Relaxed point defects in SrSiO3 (C2/c)

Each is one defect in a periodic cell, named by the atoms that it adds and removes. Nearby atoms may have rearranged, and its site needn't be the most stable one. Unless it was free, the lattice is the bulk crystal's, which may come from another functional.

One interstitial Cu atom (CuO54Si18Sr18, charge +1), loosely relaxed in r2SCAN:
91
Lattice="-4.0086 0 10.1278 12.3456 0 -0.0034 6.1728 10.7283 -0.0017" pbc="T T T"
Sr 5.114 5.318 -0.001
O 7.316 6.487 1.045
O 13.467 10.035 1.035
O 5.167 3.127 1.115
O 15.304 6.512 1.129
O 11.34 6.668 1.089
O 1.158 2.643 1.187
O 9.116 2.901 1.16
O 17.757 10.432 1.238
O 8.885 10.208 1.291
Cu 1.051 0.634 1.451
O 12.678 4.854 2.396
O 16.25 8.57 2.407
O 11.258 9.814 2.409
O 6.486 1.341 2.489
Si 5.193 2.397 2.534
Si 12.851 3.208 2.548
O 10.027 4.922 2.527
Si 11.371 5.909 2.49
O 5.162 6.231 2.51
Si 6.722 6.831 2.489
Si 3.635 6.909 2.522
O 6.536 8.49 2.531
Si 12.836 10.41 2.452
O 3.847 1.414 2.573
O 11.301 2.609 2.556
Si 9.768 3.272 2.57
Si 5.248 9.537 2.568
Si 9.754 10.503 2.614
O 5.245 3.134 3.94
O 7.383 6.43 3.878
O 11.443 6.637 3.902
O 13.46 9.999 3.86
O 1.152 2.915 3.972
O 9.153 2.933 3.999
O 3.007 6.605 3.956
O 5.201 10.207 4.008
O 9.232 10.118 4.068
Sr 5.256 5.317 5.045
Sr 13.44 5.38 5.049
Sr 11.412 8.845 5.02
Sr 15.41 9.018 5.048
Sr -0.953 1.702 5.094
Sr 7.238 1.791 5.068
Sr 3.1 1.88 5.106
Sr 9.272 5.407 5.054
Sr 7.269 8.922 5.073
O 5.325 0.671 6.135
O 11.489 4.238 6.126
O 5.341 7.787 6.113
O 9.299 0.468 6.2
O 0.943 0.672 6.246
O 3.149 4.08 6.157
O 7.127 4.251 6.239
O 9.316 7.591 6.154
O 13.291 7.823 6.217
Si 4.705 0.277 7.545
Si 4.721 7.448 7.538
O 10.665 9.349 7.536
Si 1.624 0.277 7.626
O 3.164 0.922 7.589
Si 9.331 1.195 7.618
O -1.693 2.226 7.594
O 8.012 2.223 7.633
Si 7.797 3.881 7.632
Si 10.879 3.884 7.552
O 9.338 4.525 7.598
Si 3.168 4.786 7.584
O 1.841 5.802 7.618
O 4.497 5.796 7.593
Si 1.621 7.456 7.612
O 3.172 8.084 7.553
Si 9.344 8.337 7.557
O 8.02 9.35 7.587
O 5.363 7.843 8.949
O -2.981 0.451 9.032
O 5.342 0.616 8.97
O 3.185 4.023 8.983
O -0.804 4.252 8.965
O 9.369 7.613 8.98
O 1.035 0.61 9.075
O 7.2 4.231 9.076
O 1.041 7.838 9.054
Sr -0.784 1.893 10.046
Sr 3.249 8.889 10.034
Sr 3.225 1.84 10.107
Sr 7.123 1.796 10.066
Sr 5.242 5.353 10.118
Sr 9.413 5.456 10.085
Sr 7.302 8.84 10.094
Sr 11.382 8.903 10.077

One interstitial Cu atom (CuO54Si18Sr18, charge +3, atomic moments summing to 1.8 μB), loosely relaxed in r2SCAN:
91
Lattice="-4.0086 0 10.1278 12.3456 0 -0.0034 6.1728 10.7283 -0.0017" pbc="T T T"
O 7.319 6.485 1.043
O 13.441 10.024 1.028
O 5.168 3.14 1.119
O 15.31 6.54 1.117
O 11.341 6.648 1.082
O 1.117 2.548 1.212
O 9.101 2.895 1.169
O 5.603 10.508 1.302
Cu 1.125 0.672 1.377
O 8.76 10.202 1.365
O 16.305 8.622 2.327
O 12.683 4.827 2.372
O 11.206 9.811 2.366
Si 12.795 10.402 2.44
O 6.451 1.329 2.482
O 3.809 1.416 2.53
Si 5.169 2.394 2.531
O 10.028 4.906 2.529
Si 11.373 5.887 2.481
O 5.165 6.254 2.502
Si 6.733 6.83 2.49
Si 3.653 6.959 2.498
O 6.576 8.49 2.546
O 11.287 2.589 2.556
Si 12.821 3.197 2.573
Si 9.754 3.26 2.582
Si 5.308 9.546 2.591
Si 9.733 10.509 2.642
O 13.42 9.984 3.844
O 5.216 3.112 3.946
O 7.381 6.403 3.877
O 11.454 6.622 3.888
O 3.011 6.675 3.93
O 1.149 2.891 3.973
O 9.144 2.922 4.011
O 5.219 10.205 4.026
O 9.232 10.146 4.101
Sr 5.267 5.303 5.039
Sr 13.446 5.393 5.044
Sr 11.397 8.828 5.025
Sr 15.406 9.041 5.044
Sr -0.959 1.695 5.112
Sr 7.228 1.793 5.083
Sr 3.101 1.891 5.122
Sr 9.269 5.397 5.061
Sr 7.282 8.907 5.084
O 5.322 0.674 6.145
O 3.145 4.105 6.148
O 11.487 4.247 6.114
O 9.31 7.584 6.138
O 5.342 7.769 6.1
O 7.117 4.225 6.245
O 13.293 7.818 6.208
O 9.31 0.448 6.275
O 0.944 0.681 6.262
Si 4.703 0.259 7.549
Si 10.874 3.911 7.542
Si 4.721 7.443 7.527
O 3.175 8.083 7.543
Si 9.342 8.324 7.541
O 10.664 9.335 7.525
Si 1.632 0.262 7.629
O 3.166 0.913 7.603
O -1.685 2.246 7.608
Si 7.796 3.881 7.641
O 9.33 4.536 7.594
Si 3.165 4.794 7.583
O 1.839 5.807 7.625
O 4.498 5.793 7.6
Si 1.622 7.46 7.605
O 8.019 9.339 7.58
Si 9.345 1.213 7.673
O 8.017 2.221 7.67
O 5.361 7.847 8.938
O 5.336 0.588 8.981
O 3.181 4.017 8.975
O -0.803 4.279 8.955
O 9.363 7.606 8.968
O -2.94 0.493 9.112
O 1.043 0.589 9.083
O 7.199 4.226 9.087
O 1.052 7.853 9.051
Sr 7.048 1.83 10.05
Sr -0.686 1.978 9.98
Sr 3.254 8.829 10.009
Sr 11.349 8.876 10.041
Sr 3.227 1.839 10.113
Sr 1.109 5.333 10.123
Sr 5.242 5.346 10.118
Sr 9.411 5.465 10.069
Sr 7.318 8.806 10.067

One interstitial Cu atom (CuO54Si18Sr18, charge -1), relaxed in r2SCAN:
91
Lattice="-4.0086 0 10.1278 12.3456 0 -0.0034 6.1728 10.7283 -0.0017" pbc="T T T"
Sr 11.288 1.699 0.041
Sr 3.062 1.773 0.035
Sr 5.093 5.288 0.001
Sr 9.257 5.381 -0.003
Sr 11.297 8.878 0.009
Sr 15.424 8.904 -0.002
Sr 7.252 9.021 0.03
O 13.516 3.085 1
O 13.514 10.076 1.048
O 5.165 3.099 1.115
O 7.303 6.482 1.061
O 11.299 6.703 1.112
O 9.277 9.933 1.11
O 17.326 10.197 1.065
O 9.133 2.924 1.165
O 15.3 6.447 1.161
Cu 1.062 0.592 2.53
O 3.903 1.326 2.544
O 6.547 1.366 2.505
Si 5.207 2.358 2.524
O 11.342 2.701 2.524
Si 12.921 3.282 2.483
O 9.983 4.972 2.546
O 12.642 4.962 2.497
Si 11.33 5.966 2.525
O 5.153 6.158 2.528
Si 6.685 6.824 2.493
O 6.439 8.471 2.514
O 16.176 8.467 2.539
Si 5.148 9.547 2.526
O 11.38 9.795 2.527
Si 12.908 10.429 2.485
Si 9.793 3.314 2.563
Si 3.616 6.829 2.566
Si 9.783 10.397 2.565
O 1.238 3.096 3.939
O 5.218 3.103 3.932
O 7.359 6.46 3.891
O 11.353 6.702 3.939
O 13.575 10.061 3.887
O 9.192 2.938 3.994
O 3.019 6.467 4.004
O 9.334 9.965 4.05
O 5.019 10.195 3.989
Sr -0.918 1.706 5.003
Sr 3.065 1.847 5.022
Sr 13.407 5.382 5.048
Sr 11.439 8.885 5.038
Sr 7.253 8.975 5.019
Sr 7.266 1.78 5.057
Sr 5.236 5.286 5.054
Sr 9.265 5.441 5.074
Sr 15.427 8.978 5.06
O 5.328 0.673 6.119
O 11.47 4.233 6.112
O 5.332 7.806 6.128
O 9.299 0.465 6.182
O 0.951 0.684 6.222
O 3.162 4.021 6.188
O 7.133 4.241 6.229
O 9.307 7.619 6.179
O 13.307 7.827 6.242
Si 4.712 0.315 7.545
Si 10.881 3.87 7.549
Si 1.62 0.314 7.622
O 3.165 0.95 7.572
Si 9.338 1.2 7.591
O -1.683 2.214 7.574
O 8.014 2.218 7.625
Si 7.789 3.872 7.635
O 9.335 4.508 7.599
Si 3.176 4.77 7.59
O 1.853 5.787 7.603
O 4.496 5.791 7.571
Si 1.632 7.444 7.638
Si 4.721 7.449 7.557
O 3.175 8.086 7.604
Si 9.336 8.368 7.58
O 8.014 9.388 7.598
O 10.66 9.387 7.564
O 5.368 0.7 8.946
O -0.785 4.246 8.943
O -2.979 0.456 9.003
O 3.198 4.04 9.005
O 9.362 7.627 8.989
O 5.385 7.813 8.957
O 1.017 0.683 9.051
O 7.17 4.24 9.057
O 1.023 7.786 9.071
Sr 3.255 1.851 10.11
Sr 9.392 5.444 10.118

One interstitial Cu atom (CuO54Si18Sr18, charge +2, atomic moments summing to 0.9 μB), relaxed in r2SCAN:
91
Lattice="-4.0086 0 10.1278 12.3456 0 -0.0034 6.1728 10.7283 -0.0017" pbc="T T T"
Sr 5.128 5.337 -0.001
O 7.322 6.488 1.042
O 13.447 10.021 1.026
O 5.155 3.138 1.116
O 15.307 6.542 1.113
O 11.345 6.652 1.077
O 1.107 2.546 1.219
O 9.104 2.892 1.165
O 5.595 10.507 1.307
Cu 1.128 0.667 1.392
O 8.77 10.202 1.369
O 16.301 8.619 2.335
O 12.68 4.829 2.368
O 11.217 9.809 2.371
Si 12.811 10.399 2.439
O 6.452 1.328 2.478
O 3.809 1.412 2.536
Si 5.171 2.394 2.531
O 10.028 4.909 2.523
Si 11.37 5.898 2.479
O 5.164 6.254 2.499
Si 6.735 6.825 2.49
Si 3.648 6.95 2.498
O 6.575 8.489 2.542
O 11.281 2.589 2.561
Si 12.813 3.201 2.578
Si 9.747 3.265 2.579
Si 5.305 9.541 2.593
Si 9.744 10.504 2.647
O 13.427 9.987 3.848
O 5.214 3.116 3.942
O 7.382 6.411 3.88
O 11.455 6.622 3.89
O 3.009 6.672 3.931
O 1.146 2.89 3.974
O 9.137 2.924 4.007
O 5.227 10.21 4.025
O 9.23 10.138 4.1
Sr 5.256 5.312 5.041
Sr 9.269 5.394 5.049
Sr 13.451 5.403 5.049
Sr 11.416 8.827 5.022
Sr -0.967 1.701 5.131
Sr 7.229 1.786 5.079
Sr 3.108 1.894 5.143
Sr 7.274 8.897 5.098
Sr 15.4 9.029 5.052
O 5.323 0.673 6.143
O 11.49 4.25 6.118
O 9.316 7.583 6.136
O 5.339 7.775 6.104
O 3.141 4.101 6.15
O 7.117 4.232 6.244
O 13.292 7.819 6.213
O 9.311 0.448 6.262
O 0.945 0.681 6.256
Si 4.705 0.264 7.548
Si 10.875 3.909 7.542
Si 4.724 7.442 7.53
O 3.174 8.081 7.546
Si 9.344 8.329 7.535
O 10.666 9.338 7.523
Si 1.628 0.269 7.627
O 3.167 0.912 7.606
O -1.69 2.246 7.61
Si 7.796 3.88 7.636
O 9.332 4.536 7.595
Si 3.165 4.788 7.586
O 1.838 5.806 7.627
O 4.498 5.793 7.6
Si 1.621 7.459 7.609
O 8.022 9.343 7.577
Si 9.343 1.203 7.664
O 8.017 2.219 7.663
O 5.363 7.847 8.942
O 5.341 0.586 8.981
O 3.179 4.016 8.979
O -0.805 4.28 8.957
O 9.365 7.608 8.96
O -2.944 0.492 9.106
O 1.039 0.59 9.082
O 7.205 4.226 9.085
O 1.047 7.856 9.052
Sr 7.047 1.831 10.037
Sr -0.68 1.977 9.964
Sr 3.252 8.82 9.993
Sr 11.34 8.87 10.043
Sr 3.222 1.836 10.109
Sr 5.238 5.349 10.113
Sr 9.408 5.483 10.069
Sr 7.328 8.807 10.067

One interstitial Cl atom (ClO54Si18Sr18, charge -1), loosely relaxed in r2SCAN:
91
Lattice="-4.0086 0 10.1278 12.3456 0 -0.0034 6.1728 10.7283 -0.0017" pbc="T T T"
Sr 11.263 1.684 0.072
Sr 7.293 1.852 0.062
Sr 15.431 8.993 0.058
O 13.479 2.935 1.042
O 7.332 6.422 1.024
O 13.311 9.922 1.011
O 5.124 3.089 1.11
O 9.076 3.176 1.124
O 15.342 6.476 1.14
O 11.362 6.73 1.086
O 9.063 10.071 1.143
O 17.736 10.17 1.062
Cl 9.289 0.601 2.476
O 6.401 1.279 2.495
O 3.765 1.364 2.531
Si 5.119 2.337 2.513
O 11.315 2.754 2.497
Si 12.876 3.331 2.467
O 12.711 4.991 2.484
Si 11.384 6.015 2.51
O 5.201 6.138 2.507
Si 3.682 6.828 2.539
Si 6.753 6.774 2.471
O 6.585 8.417 2.505
O 3.964 8.47 2.519
Si 5.295 9.493 2.51
O 11.23 9.759 2.511
Si 12.81 10.345 2.472
Si 9.758 3.388 2.556
O 10.05 5.046 2.554
Si 9.72 10.431 2.551
O 1.179 2.925 3.869
O 5.174 3.078 3.922
O 7.398 6.386 3.877
O 11.431 6.744 3.924
O 13.354 9.906 3.912
O 9.169 3.136 4.026
O 3.044 6.497 3.965
O 9.129 10.095 3.997
O 5.415 10.174 3.951
Sr -0.959 1.68 4.956
Sr 7.29 1.771 4.968
Sr 5.249 5.271 5.035
Sr 13.432 5.394 5.036
Sr 15.416 9.029 4.958
Sr 3.058 1.854 5.062
Sr 9.303 5.454 5.069
Sr 7.266 8.889 5.062
Sr 11.377 8.895 5.056
O 9.304 0.461 6.131
O 5.325 0.705 6.142
O 11.51 4.251 6.11
O 5.302 7.769 6.079
O 0.956 0.716 6.237
O 3.124 4.051 6.15
O 7.111 4.238 6.235
O 9.326 7.642 6.189
O 13.287 7.817 6.204
O -1.684 2.207 7.517
Si 10.889 3.861 7.525
Si 4.692 7.438 7.512
O 3.152 8.086 7.548
Si 1.618 0.329 7.634
Si 4.713 0.333 7.566
O 3.166 0.965 7.611
Si 9.338 1.19 7.551
O 8.013 2.199 7.59
Si 7.796 3.853 7.619
O 9.342 4.496 7.563
Si 3.146 4.767 7.573
O 1.83 5.795 7.598
O 4.472 5.782 7.565
Si 1.605 7.454 7.607
Si 9.35 8.383 7.598
O 8.024 9.399 7.604
O 10.669 9.405 7.587
O -0.804 4.219 8.94
O 5.37 7.828 8.9
O -2.961 0.449 8.96
O 5.369 0.693 8.979
O 3.155 4.002 8.966
O 9.377 7.624 8.993
O 0.995 7.817 9.036
O 0.999 0.674 9.062
O 7.219 4.216 9.061
Sr -0.949 1.776 10.104
Sr 1.099 5.273 10.109
Sr 5.288 5.391 10.094
Sr 9.424 5.444 10.085
Sr 7.224 8.899 10.11
Sr 3.253 8.96 10.075

One interstitial Cl atom (ClO54Si18Sr18, charge +1), loosely relaxed in r2SCAN:
91
Lattice="-4.0086 0 10.1278 12.3456 0 -0.0034 6.1728 10.7283 -0.0017" pbc="T T T"
Sr 5.141 5.336 0.016
Sr 9.264 5.376 0
O 7.31 6.515 1.041
O 13.493 10.022 1.035
O 5.178 3.088 1.106
O 11.34 6.704 1.093
O 17.355 10.229 1.08
O 13.419 2.758 1.158
O 9.155 2.909 1.152
O 15.304 6.444 1.155
O 8.893 9.973 1.543
Cl 1.588 0.847 1.567
O 12.67 4.908 2.407
O 6.565 1.33 2.481
Si 5.264 2.373 2.534
O 10.026 4.952 2.52
Si 11.356 5.957 2.498
O 5.168 6.212 2.518
Si 6.7 6.879 2.473
O 6.445 8.528 2.467
Si 5.103 9.519 2.507
O 11.339 9.745 2.459
Si 12.908 10.394 2.469
O 3.982 1.323 2.64
O 11.301 2.636 2.603
Si 9.764 3.301 2.57
Si 12.815 3.284 2.591
Si 3.611 6.826 2.565
O 16.144 8.483 2.561
Si 9.882 10.436 2.775
O 5.3 3.149 3.918
O 7.381 6.538 3.873
O 11.43 6.67 3.913
O 13.522 10.004 3.882
O 5.163 10.269 3.911
O 1.193 2.961 3.961
O 9.127 2.981 3.991
O 3.019 6.452 3.997
O 9.351 10.109 4.228
Sr 9.243 5.432 5.039
Sr 7.251 8.95 5.03
Sr -0.96 1.708 5.064
Sr 7.255 1.809 5.061
Sr 3.138 1.91 5.113
Sr 5.258 5.33 5.05
Sr 1.094 5.383 5.091
Sr 11.479 8.835 5.086
Sr 15.442 9.011 5.065
O 9.316 0.527 6.111
O 5.358 0.676 6.132
O 11.455 4.261 6.073
O 5.336 7.836 6.135
O 0.941 0.698 6.234
O 3.204 4.074 6.189
O 7.117 4.288 6.249
O 9.346 7.594 6.157
O 13.327 7.794 6.226
Si 4.722 0.293 7.537
Si 9.327 1.218 7.548
Si 10.863 3.922 7.507
Si 9.356 8.351 7.55
Si 1.64 0.284 7.599
O 3.176 0.932 7.561
O 8.011 2.242 7.602
O 10.649 2.258 7.563
Si 7.787 3.897 7.637
O 9.329 4.553 7.597
Si 3.211 4.792 7.609
O 1.87 5.786 7.628
O 4.521 5.828 7.616
Si 1.641 7.437 7.63
Si 4.73 7.486 7.569
O 3.173 8.098 7.588
O 8.029 9.362 7.554
O 10.679 9.365 7.551
O -3.001 0.41 8.909
O -0.778 4.289 8.903
O 5.345 0.659 8.958
O 3.221 4.034 9.01
O 9.351 7.633 8.975
O 5.367 7.896 8.976
O 1.062 0.608 9.059
O 7.215 4.232 9.092
O 1.031 7.8 9.061
Sr -0.674 2.001 9.904
Sr 7.199 1.692 10.095
Sr 3.299 1.834 10.101
Sr 9.395 5.494 10.068
Sr 7.344 8.844 10.08
Sr 11.419 8.916 10.107
Sr 3.147 8.985 10.057

One interstitial Cl atom (ClO54Si18Sr18, atomic moments summing to 0.9 μB), loosely relaxed in r2SCAN:
91
Lattice="-4.0086 0 10.1278 12.3456 0 -0.0034 6.1728 10.7283 -0.0017" pbc="T T T"
Sr 11.286 1.721 0.016
Sr 15.431 8.962 0.024
O 13.299 10.009 0.909
O 13.462 2.912 1.047
O 7.332 6.421 1.027
O 5.088 3.11 1.099
O 11.371 6.727 1.084
O 9.12 10.042 1.147
O 17.635 10.248 1.123
O 9.109 3.008 1.162
O 15.33 6.484 1.151
Si 12.802 10.415 2.365
O 6.402 1.326 2.466
O 3.776 1.356 2.532
Si 5.101 2.367 2.504
O 11.31 2.692 2.536
Si 12.871 3.298 2.479
O 10.037 5.02 2.497
O 12.686 4.958 2.489
Si 11.377 5.999 2.498
O 5.198 6.154 2.511
Si 6.751 6.786 2.467
O 6.575 8.438 2.468
O 3.948 8.474 2.536
Si 5.281 9.487 2.533
Si 9.78 3.375 2.57
Si 3.672 6.83 2.551
O 11.284 9.77 2.564
Si 9.744 10.425 2.562
Cl 9.124 0.485 2.709
O 13.514 9.951 3.761
O 1.192 2.912 3.877
O 5.169 3.093 3.919
O 7.394 6.424 3.881
O 11.404 6.725 3.915
O 9.178 3.125 4.03
O 3.05 6.494 3.983
O 9.155 10.074 4.001
O 5.386 10.164 3.975
Sr -0.925 1.691 5.014
Sr 7.256 1.869 5.017
Sr 5.241 5.286 5.036
Sr 13.431 5.371 5.03
Sr 15.509 8.983 5.048
Sr 3.067 1.851 5.062
Sr 9.299 5.458 5.063
Sr 7.281 8.89 5.063
Sr 11.362 8.864 5.067
O 9.295 0.462 6.134
O 5.35 0.662 6.123
O 11.506 4.241 6.107
O 5.308 7.79 6.105
O 0.976 0.689 6.217
O 3.114 4.046 6.156
O 7.11 4.246 6.227
O 9.349 7.645 6.18
O 13.31 7.853 6.189
O -1.691 2.21 7.529
Si 10.883 3.866 7.525
Si 4.696 7.435 7.534
Si 1.634 0.317 7.619
Si 4.733 0.317 7.556
O 3.184 0.951 7.584
Si 9.33 1.194 7.551
O 8.009 2.212 7.582
Si 7.794 3.869 7.616
O 9.338 4.509 7.562
Si 3.14 4.78 7.568
O 1.825 5.812 7.586
O 4.472 5.783 7.552
Si 1.607 7.47 7.602
O 3.16 8.092 7.564
Si 9.36 8.373 7.598
O 8.032 9.386 7.607
O 10.683 9.39 7.586
O -0.812 4.228 8.94
O 5.354 7.803 8.935
O -2.983 0.453 8.964
O 1.011 0.689 9.038
O 5.379 0.693 8.968
O 3.159 4.037 8.974
O 9.386 7.613 8.991
O 0.997 7.833 9.031
O 7.206 4.22 9.056
Sr -0.947 1.785 10.095
Sr 3.234 1.881 10.104
Sr 1.085 5.294 10.106
Sr 5.27 5.368 10.096
Sr 9.424 5.434 10.093
Sr 7.213 8.875 10.083
Sr 3.24 8.986 10.094

One interstitial Ag atom (AgO54Si18Sr18, charge +1), relaxed in r2SCAN:
91
Lattice="-4.0086 0 10.1278 12.3456 0 -0.0034 6.1728 10.7283 -0.0017" pbc="T T T"
O 13.507 2.928 1.04
O 7.335 6.514 1.037
O 13.518 10.12 1.036
O 5.11 3.117 1.095
O 15.316 6.46 1.145
O 11.301 6.69 1.096
O 9.154 10.034 1.144
O 17.385 10.296 1.139
O 9.148 2.76 1.206
Ag 9.28 0.59 2.495
O 3.83 1.346 2.534
O 6.462 1.376 2.485
Si 5.133 2.389 2.509
O 11.373 2.645 2.523
Si 12.916 3.291 2.475
O 10.005 4.92 2.495
O 12.663 4.943 2.49
Si 11.335 5.95 2.504
O 5.185 6.207 2.511
Si 6.725 6.855 2.469
O 6.496 8.523 2.478
O 16.189 8.474 2.544
Si 5.159 9.489 2.52
O 11.353 9.78 2.532
Si 12.856 10.457 2.455
Si 9.834 3.278 2.559
Si 3.628 6.817 2.555
Si 9.793 10.419 2.551
O 13.653 10.13 3.808
O 1.229 2.924 3.882
O 5.167 3.12 3.922
O 7.391 6.508 3.874
O 11.331 6.674 3.921
O 5.13 10.285 3.906
O 9.213 2.867 3.976
O 3.025 6.457 3.986
O 9.198 10.044 3.981
Sr 5.233 5.305 5.035
Sr -0.886 1.747 5.084
Sr 7.209 1.829 5.088
Sr 3.098 1.853 5.06
Sr 1.082 5.351 5.052
Sr 9.264 5.441 5.059
Sr 11.38 8.846 5.05
Sr 7.272 8.922 5.054
Sr 15.44 8.973 5.098
O 5.311 0.628 6.092
O 11.473 4.226 6.095
O 5.309 7.829 6.098
O 9.317 0.464 6.158
O 0.97 0.656 6.204
O 3.14 4.034 6.182
O 7.13 4.252 6.205
O 9.312 7.611 6.17
O 13.305 7.837 6.21
Si 4.716 0.288 7.536
Si 10.878 3.883 7.537
O 4.496 5.806 7.545
Si 4.712 7.46 7.53
Si 1.625 0.289 7.609
O 3.171 0.927 7.572
Si 9.34 1.203 7.567
O -1.684 2.224 7.566
O 8.018 2.227 7.582
Si 7.792 3.885 7.61
O 9.333 4.525 7.577
Si 3.171 4.79 7.58
O 1.844 5.804 7.593
Si 1.621 7.457 7.615
O 3.167 8.097 7.578
Si 9.333 8.346 7.583
O 8.009 9.361 7.595
O 10.659 9.359 7.562
O 5.384 0.672 8.929
O -0.796 4.262 8.933
O 5.372 7.828 8.934
O -2.994 0.468 8.986
O 1.022 0.658 9.04
O 3.209 4.073 9.003
O 7.177 4.228 9.043
O 9.356 7.613 8.996
O 1.024 7.821 9.05
Sr 3.192 1.882 10.043
Sr 7.294 1.739 10.06
Sr -0.921 1.795 10.1
Sr 1.088 5.307 10.111
Sr 5.261 5.412 10.081
Sr 9.413 5.419 10.097
Sr 7.249 8.87 10.105
Sr 11.409 8.884 10.064
Sr 3.261 8.996 10.083

One interstitial Ag atom (AgO54Si18Sr18, charge +3), relaxed in r2SCAN:
91
Lattice="-4.0086 0 10.1278 12.3456 0 -0.0034 6.1728 10.7283 -0.0017" pbc="T T T"
O 13.438 2.881 0.981
O 7.314 6.418 1.042
O 13.464 10.017 1.035
O 9.106 2.918 1.131
O 5.166 3.103 1.105
O 15.288 6.514 1.149
O 11.409 6.616 1.104
O 17.712 10.317 1.179
O 8.884 10.238 1.306
Si 12.839 3.24 2.422
O 11.273 9.783 2.432
Ag 0.921 0.571 2.468
O 6.493 1.325 2.492
Si 5.205 2.387 2.527
O 11.303 2.619 2.478
Si 9.764 3.273 2.537
O 10.037 4.922 2.532
Si 11.374 5.911 2.531
O 5.142 6.19 2.516
Si 6.714 6.762 2.477
O 6.515 8.42 2.505
O 16.205 8.537 2.516
Si 5.221 9.434 2.523
Si 12.846 10.399 2.455
O 3.864 1.4 2.586
O 12.704 4.867 2.595
Si 3.615 6.853 2.554
Si 9.793 10.493 2.61
O 1.215 2.553 3.694
O 5.254 3.12 3.94
O 7.365 6.4 3.884
O 11.4 6.677 3.925
O 13.472 9.986 3.862
O 5.372 10.302 3.868
O 9.182 2.907 3.976
O 2.997 6.557 3.991
O 9.19 10.123 4.044
Sr 5.251 5.299 5.045
Sr 9.269 5.393 5.045
Sr 11.406 8.863 5.043
Sr -0.97 1.733 5.109
Sr 7.246 1.785 5.05
Sr 3.156 1.876 5.142
Sr 13.401 5.479 5.107
Sr 7.293 8.839 5.097
Sr 15.363 8.985 5.087
O 5.311 0.657 6.135
O 3.09 4.094 6.136
O 11.519 4.195 6.098
O 9.321 7.585 6.149
O 5.299 7.814 6.094
O 9.335 0.461 6.151
O 0.953 0.67 6.238
O 7.142 4.247 6.214
O 13.294 7.838 6.243
Si 10.899 3.861 7.534
Si 4.709 7.454 7.535
O 10.67 9.335 7.543
Si 1.618 0.26 7.627
Si 4.706 0.261 7.557
O 3.162 0.903 7.604
Si 9.345 1.183 7.577
O -1.677 2.205 7.573
O 8.026 2.208 7.577
Si 7.818 3.865 7.603
O 9.359 4.508 7.561
Si 3.149 4.797 7.569
O 1.831 5.818 7.629
O 4.484 5.798 7.556
Si 1.62 7.472 7.649
O 3.167 8.099 7.578
Si 9.347 8.324 7.557
O 8.021 9.335 7.579
O -0.791 4.238 8.942
O 5.376 7.823 8.941
O -2.991 0.439 8.987
O 5.354 0.601 8.976
O 3.187 4.018 8.956
O 7.212 4.21 9.042
O 9.37 7.595 8.976
O 1.012 0.581 9.072
O 1.037 7.841 9.089
Sr 7.196 1.75 10.024
Sr 3.265 8.942 10.041
Sr -0.871 1.824 10.058
Sr 3.223 1.844 10.101
Sr 1.099 5.284 10.123
Sr 5.252 5.327 10.095
Sr 9.434 5.418 10.074
Sr 7.323 8.794 10.086
Sr 11.362 8.875 10.072

One interstitial Ag atom (AgO54Si18Sr18, charge -1), relaxed in r2SCAN:
91
Lattice="-4.0086 0 10.1278 12.3456 0 -0.0034 6.1728 10.7283 -0.0017" pbc="T T T"
Sr 13.425 5.442 0.028
Sr 11.266 8.856 0.042
Sr 15.402 8.948 0.024
O 7.353 6.513 1.033
O 13.5 10.291 0.982
O 9.106 2.852 1.149
O 13.453 2.909 1.052
O 5.094 3.155 1.102
O 15.474 6.321 1.109
O 11.081 6.615 1.064
O 17.506 10.25 1.101
O 9.123 10.098 1.155
O 3.784 1.426 2.542
O 6.448 1.435 2.484
Si 5.13 2.425 2.518
O 11.3 2.569 2.516
Si 12.825 3.249 2.48
O 9.945 4.868 2.537
O 12.552 4.89 2.493
Si 11.245 5.949 2.514
O 5.242 6.202 2.522
Si 6.759 6.859 2.475
Ag 13.389 7.757 2.508
O 3.927 8.452 2.526
O 6.561 8.524 2.494
Si 5.213 9.505 2.511
O 11.331 9.904 2.523
Si 12.91 10.491 2.47
Si 9.757 3.227 2.557
Si 3.655 6.793 2.556
Si 9.776 10.495 2.555
O 1.16 2.898 3.882
O 5.154 3.15 3.937
O 7.423 6.498 3.88
O 5.21 10.25 3.919
O 13.588 10.307 3.918
O 9.171 2.866 3.999
O 3.179 6.368 4.034
O 11.136 6.608 3.975
O 9.175 10.108 3.983
Sr -0.952 1.705 5.046
Sr 7.207 1.82 5.048
Sr 5.266 5.324 5.038
Sr 13.414 5.399 4.994
Sr 11.395 8.859 4.987
Sr 15.4 9.01 4.996
Sr 3.068 1.876 5.066
Sr 9.237 5.396 5.068
Sr 7.26 8.936 5.052
O 5.27 0.658 6.1
O 11.495 4.233 6.117
O 5.316 7.832 6.102
O 9.333 0.443 6.181
O 0.95 0.661 6.219
O 3.117 4.054 6.166
O 7.12 4.26 6.246
O 9.278 7.619 6.181
O 13.276 7.85 6.201
Si 4.689 0.295 7.54
Si 10.885 3.877 7.547
Si 4.696 7.482 7.528
Si 1.598 0.299 7.63
O 3.144 0.936 7.596
Si 9.34 1.197 7.58
O -1.687 2.221 7.564
O 8.016 2.214 7.587
Si 7.796 3.87 7.633
O 9.338 4.512 7.596
Si 3.145 4.808 7.563
O 1.824 5.827 7.578
O 4.47 5.824 7.555
Si 1.602 7.483 7.603
O 3.148 8.116 7.55
Si 9.321 8.353 7.591
O 7.999 9.373 7.631
O 10.644 9.368 7.564
O 5.376 0.672 8.926
O -0.797 4.245 8.95
O 5.353 7.873 8.926
O -2.989 0.475 9.002
O 0.974 0.679 9.046
O 3.168 4.064 8.97
O 9.355 7.608 8.999
O 1.002 7.849 9.035
O 7.19 4.206 9.068
Sr 7.244 1.709 10.117
Sr -0.941 1.818 10.12
Sr 3.188 1.887 10.102
Sr 1.117 5.315 10.115
Sr 5.219 5.317 10.104
Sr 3.25 9.009 10.094
